Computed properties of Na2SeCl2Br4 (I4/m)

Na2SeCl2Br4 was modelled from K2SeCl2Br4 (I4/m; itself a constructed crystal) by replacing K by Na.

How was it computed?
The geometry is from HSE06 (VASP, 450 eV cutoff) under symmetry constraints. Values from r2SCAN (VASP) and the machine-learned potential MACE-MPA-0+D3(BJ) follow a separate relaxation.

Computing times, on virtual CPUs of a shared Intel Xeon server
Method | k-points | One run
HSE06 (VASP) | 2×2×2 | 4.6 min on 1 CPU
r2SCAN (VASP) | 5×5×5 | 5 min on 1 CPU
r2SCAN+D4 (VASP) | 5×5×5 | 3 min on 4 CPUs
TM (VASP) | 5×5×5 | 1.9 min on 4 CPUs
r2SCAN0 (VASP) | 2×2×2 | 85 s on 6 CPUs
HSE06+BSE (VASP) | 5×5×5 | 44 min on 16 CPUs
MACE-MPA-0+D3(BJ) | n/a | under 1 s on 1 CPU
One run is the wall time to compute the 9-atom cell from scratch, at fixed geometry with those k-points, plus any analysis of its bands, orbitals and charges, which differs between methods. Semilocal runs correct the energies, forces and stresses of HSE06 (VASP) and r2SCAN0 (VASP) for a coarse k-mesh, and a single run's time leaves them out. The time of a method with +BSE in its name includes its semilocal bands and screening, but not the run whose gap it borrows.

A machine-learned potential finds that this structure, once disturbed, distorts and gains at least 50 meV per atom. The formation energy's elemental references include the Br2 molecule. The HSE06 k-mesh is coarse, which can put its gap about 0.05 eV off.

Where are the atoms?
The crystal is tetragonal (I4/m). Its primitive cell in POSCAR format:
Na2SeCl2Br4
1.0
-3.6816 3.6816 4.8253
3.6816 -3.6816 4.8253
3.6816 3.6816 -4.8253
Cl Na Se Br
2 2 1 4
Direct
0.2459 0.2459 0
0.7541 0.7541 0
0.75 0.25 0.5
0.25 0.75 0.5
0 0 0
0.3041 0.1708 0.475
0.6959 0.8292 0.525
0.1708 0.6959 0.8667
0.8292 0.3041 0.1333

What does the calculation predict?
Method | Band gap (eV) | Formation energy (eV/atom) | Volume per atom (Å³) | Harmonic-mean electron mass (m_e)
HSE06 | 3.00 | −0.857 | 29.07 | 0.971
r2SCAN | 2.38 | −1.004 | 28.17 | 0.885
MACE-MPA-0+D3(BJ) | n/a | −1.087 | 28.68 | n/a

In HSE06 the gap is indirect; the conduction edge is mainly Se p and Br p. Excitons were added by the Bethe-Salpeter equation (HSE06+BSE, in VASP), on r2SCAN bands moved rigidly to the gap of HSE06. In tests, such excitons' binding energies lay 10 to 90% above those of published calculations. The ions are held still. In a polar crystal their screening weakens the real binding, at times severalfold if it is well under 1 eV. HSE06's gap is often 1 to 3 eV too narrow in a wide-gap crystal, and about 1 eV in a thin film, which puts the excitons too low by as much, and an index up to 15% too high. In HSE06+BSE, the lowest direct exciton's binding energy is 1.24 eV and the lowest bright exciton's energy is 2.39 eV. The binding energy counts from the smallest direct gap, and that exciton is dark or weak.

What is known of its stability?
At 0 K, MACE-MPA-0+D3(BJ) finds it unstable, with imaginary vibration at the zone centre (down to 58i cm⁻¹).